Relaxed surfaces of Sc2MnRh (Fm-3m)

Miller indices refer to the conventional cell with roughly a = 6.4 Å. A slab's termination, or an adsorbate's site, needn't be the most stable one. Unless it was free, the lattice is the bulk crystal's, which may come from another functional.

A (210) slab (7 Mn, 7 Rh and 14 Sc atoms, net moment 27.5 μB), relaxed in r2SCAN:
28
Lattice="6.6028 0 0 -3.3014 7.3822 0 0 0 25.2351" pbc="T T F"
Mn -1.758 6.6 7.721
Sc 1.359 6.181 7.777
Rh 3.255 4.593 8.667
Sc 4.858 2.217 8.796
Sc 1.626 2.306 8.889
Mn 6.47 0.02 9.656
Rh 3.355 0.099 9.668
Sc -1.456 5.195 10.28
Sc 1.703 5.115 10.61
Mn 3.406 2.973 11.017
Rh -0.043 2.872 11.095
Sc 1.641 0.802 11.81
Sc 4.955 0.752 11.92
Mn 0 5.906 12.618
Rh 3.301 5.906 12.618
Sc 4.949 3.677 13.315
Sc 1.661 3.627 13.425
Rh 3.344 1.557 14.14
Mn -0.105 1.456 14.218
Sc -1.703 6.696 14.625
Sc 1.456 6.616 14.955
Rh -0.053 4.33 15.567
Mn 3.434 4.409 15.58
Sc 1.676 2.123 16.346
Sc 5.047 2.213 16.439
Rh 3.348 7.219 16.568
Mn 1.758 5.212 17.514
Sc -1.359 5.63 17.458

A (210) slab (7 Mn, 7 Rh and 14 Sc atoms, net moment 26.6 μB), relaxed in r2SCAN with the first 12 atoms held:
28
Lattice="6.6028 0 0 -3.3014 7.3822 0 0 0 24.4969" pbc="T T F"
Sc 1.651 0.738 10.403
Sc 4.952 0.738 10.403
Mn 0 5.906 11.141
Rh 3.301 5.906 11.141
Sc -1.651 3.691 11.879
Sc 1.651 3.691 11.879
Mn 0 1.476 12.618
Rh 3.301 1.476 12.618
Sc -1.651 6.644 13.356
Sc 1.651 6.644 13.356
Rh 0 4.429 14.094
Mn 3.301 4.429 14.094
Sc 1.616 2.116 7.588
Sc 4.987 2.116 7.588
Mn 3.301 7.312 8.036
Rh 3.301 0.19 8.489
Sc -1.592 5.206 8.9
Sc 1.592 5.206 8.9
Mn 3.301 3.01 9.635
Rh 0 2.977 9.657
Sc 1.626 2.22 14.784
Sc 4.977 2.22 14.784
Rh 3.301 7.224 15.347
Mn 3.301 0.151 15.943
Sc -1.633 5.136 16.261
Sc 1.633 5.136 16.261
Rh 3.301 3.044 16.512
Mn 0 1.625 17.186

A (110) slab (5 Mn, 5 Rh and 10 Sc atoms, net moment 17.8 μB), relaxed in r2SCAN:
20
Lattice="4.6689 0 0 0 6.6028 0 0 0 24.2378" pbc="T T F"
Mn 0 0 7.366
Sc 2.334 1.646 7.454
Sc 2.334 4.957 7.454
Rh 0 3.301 7.871
Mn 2.334 3.301 9.697
Rh 2.334 0 9.819
Sc 0 1.624 9.801
Sc 0 4.979 9.801
Mn 0 0 12.119
Sc 2.334 1.679 12.119
Rh 0 3.301 12.119
Sc 2.334 4.924 12.119
Rh 2.334 0 14.419
Sc 0 1.624 14.436
Sc 0 4.979 14.436
Mn 2.334 3.301 14.54
Rh 0 3.301 16.367
Sc 2.334 1.646 16.784
Sc 2.334 4.957 16.784
Mn 0 0 16.872

A (311) slab (12 Mn, 12 Rh and 24 Sc atoms, net moment 44.9 μB), relaxed in r2SCAN:
48
Lattice="4.6689 0 0 0 15.485 0 0 0 26.845" pbc="T T F"
Mn 0 2.328 7.366
Sc 2.334 4.667 8.002
Sc 0 12.677 8.108
Rh 2.334 2.185 8.772
Sc 0 7.023 8.929
Sc 2.334 14.916 8.853
Rh 0 9.918 8.991
Mn 2.334 11.902 9.324
Mn 0 4.184 9.482
Sc 2.334 9.072 9.886
Sc 0 1.322 9.976
Rh 2.334 6.231 10.32
Rh 0 14.055 10.419
Sc 2.334 3.513 11.018
Sc 0 11.285 11.004
Mn 0 8.481 11.326
Mn 2.334 0.681 11.411
Sc 0 5.664 11.92
Sc 2.334 13.362 11.857
Rh 0 2.821 12.48
Rh 2.334 10.558 12.491
Sc 0 0.002 12.929
Sc 2.334 7.777 12.917
Mn 2.334 4.928 13.425
Mn 0 12.669 13.42
Sc 2.334 2.11 13.916
Sc 0 9.82 13.928
Rh 0 7.039 14.354
Rh 2.334 14.776 14.365
Sc 2.334 11.932 14.925
Sc 0 4.234 14.988
Mn 0 1.431 15.434
Mn 2.334 9.116 15.519
Sc 2.334 6.312 15.84
Sc 0 14.084 15.827
Rh 2.334 3.542 16.426
Rh 0 11.366 16.525
Sc 2.334 0.79 16.869
Sc 0 8.525 16.959
Mn 2.334 13.412 17.363
Mn 0 5.695 17.521
Rh 2.334 7.678 17.854
Sc 2.334 10.573 17.916
Sc 0 2.681 17.992
Rh 0 15.411 18.073
Sc 2.334 4.92 18.737
Sc 0 12.93 18.843
Mn 2.334 15.269 19.479

A (331) slab (14 Mn, 14 Rh and 28 Sc atoms, net moment 52.1 μB), relaxed in r2SCAN with the first 20 atoms held:
56
Lattice="9.3378 0 0 -2.3345 10.1757 0 0 0 25.1249" pbc="T T F"
Sc 2.334 5.891 10.858
Sc 7.003 5.891 10.858
Rh 0 4.284 11.237
Rh 4.669 4.284 11.237
Sc 2.334 2.678 11.616
Sc 7.003 2.678 11.616
Mn 0 1.071 11.994
Mn 4.669 1.071 11.994
Sc 0 9.64 12.373
Sc 4.669 9.64 12.373
Rh 2.334 8.033 12.752
Rh 7.003 8.033 12.752
Sc 0 6.427 13.13
Sc 4.669 6.427 13.13
Mn 2.334 4.82 13.509
Mn 7.003 4.82 13.509
Sc 0 3.213 13.888
Sc 4.669 3.213 13.888
Rh 2.334 1.607 14.267
Rh 7.003 1.607 14.267
Mn 2.564 9.638 7.357
Mn 6.88 1.449 7.48
Sc 5.17 8.714 7.814
Sc -0.254 8.92 7.972
Sc 0.051 5.492 8.422
Sc 4.632 5.393 8.497
Rh 7.101 7.038 8.609
Rh 2.367 7.165 8.593
Mn 2.298 3.73 8.925
Mn 7.058 3.822 8.926
Sc -0.002 2.011 9.281
Sc 4.62 2.117 9.285
Rh 2.33 0.548 9.936
Rh 7.055 0.484 9.882
Sc 2.337 9.168 10.132
Sc 7.021 9.107 10.245
Mn 4.619 7.514 10.326
Mn 0.039 7.478 10.365
Sc 4.67 0.044 14.632
Sc -0.001 0.051 14.638
Mn 0.002 8.596 15.108
Mn 4.669 8.593 15.108
Sc 2.335 6.936 15.337
Sc 7.005 6.936 15.335
Rh -0.002 5.346 15.588
Rh 4.671 5.351 15.587
Sc 2.339 3.901 16.241
Sc 6.998 3.904 16.244
Mn -0.001 2.276 16.601
Mn 4.668 2.253 16.593
Rh 2.331 8.986 16.83
Rh 7.005 8.976 16.831
Sc 2.329 0.508 16.937
Sc 7.007 0.509 16.933
Sc -0.001 7.229 17.484
Sc 4.672 7.229 17.485

A (310) slab (20 Mn, 20 Rh and 40 Sc atoms, net moment 79.4 μB), relaxed in r2SCAN:
80
Lattice="10.44 0 0 0 13.2057 0 0 0 24.296" pbc="T T F"
Mn 7.758 0.903 7.013
Mn 7.657 7.414 7.047
Sc 0.973 1.709 7.53
Sc 0.859 4.926 7.495
Sc 0.998 8.297 7.521
Sc 0.801 11.512 7.498
Rh 6.334 3.14 7.964
Rh 6.327 9.713 7.957
Mn 9.112 3.222 8.105
Mn 9.102 9.717 8.107
Sc 4.336 1.591 8.435
Sc 4.138 4.867 8.369
Sc 4.334 8.19 8.444
Sc 4.105 11.456 8.357
Rh 9.582 0.089 8.633
Rh 9.583 6.68 8.606
Sc 7.287 11.722 9.269
Rh 2.122 3.322 9.406
Sc 7.287 5.116 9.351
Mn 2.133 6.586 9.425
Rh 2.124 9.883 9.406
Mn 2.077 13.184 9.405
Sc 7.322 1.688 9.736
Sc 7.312 8.264 9.758
Sc 10.403 4.885 10.444
Mn 5.262 10.015 10.442
Sc 0.017 1.701 10.544
Mn 5.249 3.423 10.455
Rh 5.126 6.543 10.528
Sc 0.013 8.247 10.533
Sc 10.413 11.434 10.461
Rh 5.151 13.143 10.516
Sc 3.175 1.654 11.484
Sc 3.115 11.554 11.516
Mn 8.4 13.055 11.523
Sc 3.097 4.953 11.581
Mn 8.402 6.468 11.619
Sc 3.171 8.259 11.554
Rh 8.337 3.401 11.656
Rh 8.347 9.941 11.655
Rh 1.034 13.182 12.487
Mn 0.977 3.414 12.601
Sc 6.22 4.985 12.635
Rh 1.089 6.614 12.644
Mn 0.996 9.818 12.594
Sc 6.259 11.552 12.605
Sc 6.255 1.676 12.668
Sc 6.228 8.241 12.681
Sc 9.364 1.581 13.628
Rh 4.245 3.329 13.66
Sc 9.429 5 13.728
Mn 3.972 6.582 13.743
Sc 9.39 8.198 13.684
Rh 4.256 9.906 13.664
Sc 9.403 11.584 13.668
Mn 4.229 13.188 13.703
Sc 2.082 1.644 14.449
Sc 2.069 11.561 14.512
Mn 7.284 3.322 14.757
Rh 7.309 6.59 14.797
Sc 2.117 8.442 14.802
Mn 7.262 9.953 14.757
Rh 7.209 13.187 14.77
Sc 2.088 4.764 14.871
Rh 10.261 3.18 15.567
Rh 10.263 9.936 15.58
Sc 5.223 8.205 15.742
Sc 5.052 1.676 15.777
Sc 5.234 5.014 15.764
Sc 5.082 11.561 15.796
Mn 0.241 0.068 16.013
Mn 0.275 6.685 16.018
Rh 2.921 0.008 16.225
Rh 3.184 6.618 16.296
Sc 8.404 1.588 16.633
Sc 8.547 4.971 16.688
Sc 8.467 8.229 16.675
Sc 8.469 11.606 16.653
Mn 1.649 2.291 17.186
Mn 1.5 10.987 17.24

A (111) slab (12 Mn, 12 Rh and 24 Sc atoms, net moment 45.2 μB), relaxed in r2SCAN with the first 16 atoms held:
48
Lattice="9.3378 0 0 -4.6689 8.0868 0 0 0 25.3834" pbc="T T F"
Sc 0 2.696 11.262
Sc 4.669 2.696 11.262
Sc -2.334 6.739 11.262
Sc 2.334 6.739 11.262
Rh 2.334 1.348 12.215
Rh 7.003 1.348 12.215
Rh 0 5.391 12.215
Rh 4.669 5.391 12.215
Sc 0 0 13.168
Sc 4.669 0 13.168
Sc -2.334 4.043 13.168
Sc 2.334 4.043 13.168
Mn 0 2.696 14.121
Mn 4.669 2.696 14.121
Mn -2.334 6.739 14.121
Mn 2.334 6.739 14.121
Sc 0 0 7.508
Sc -2.331 4.045 7.51
Sc 2.331 4.045 7.51
Sc 0 8.083 7.51
Rh 0 2.697 8.637
Rh 4.669 2.696 8.642
Rh -2.334 6.738 8.637
Rh 2.334 6.738 8.637
Sc 2.334 1.347 9.267
Sc 7.004 1.347 9.267
Sc 0 5.391 9.269
Sc 4.669 5.392 9.267
Mn 0 0 10.267
Mn 4.669 0.002 10.268
Mn 2.336 4.043 10.268
Mn 7.002 4.043 10.268
Sc 0 5.391 15.022
Sc 2.34 1.351 15.139
Sc 6.998 1.351 15.139
Sc 4.669 5.384 15.139
Rh 0 0 15.755
Rh -2.309 4.058 15.873
Rh 2.309 4.058 15.873
Rh 0 8.057 15.873
Sc 4.669 2.696 16.938
Sc 0 2.525 17.005
Sc -2.482 6.824 17.005
Sc 2.482 6.824 17.005
Mn 0 5.391 17.8
Mn -2.256 4.089 18.39
Mn 2.256 4.089 18.39
Mn 0 7.996 18.39
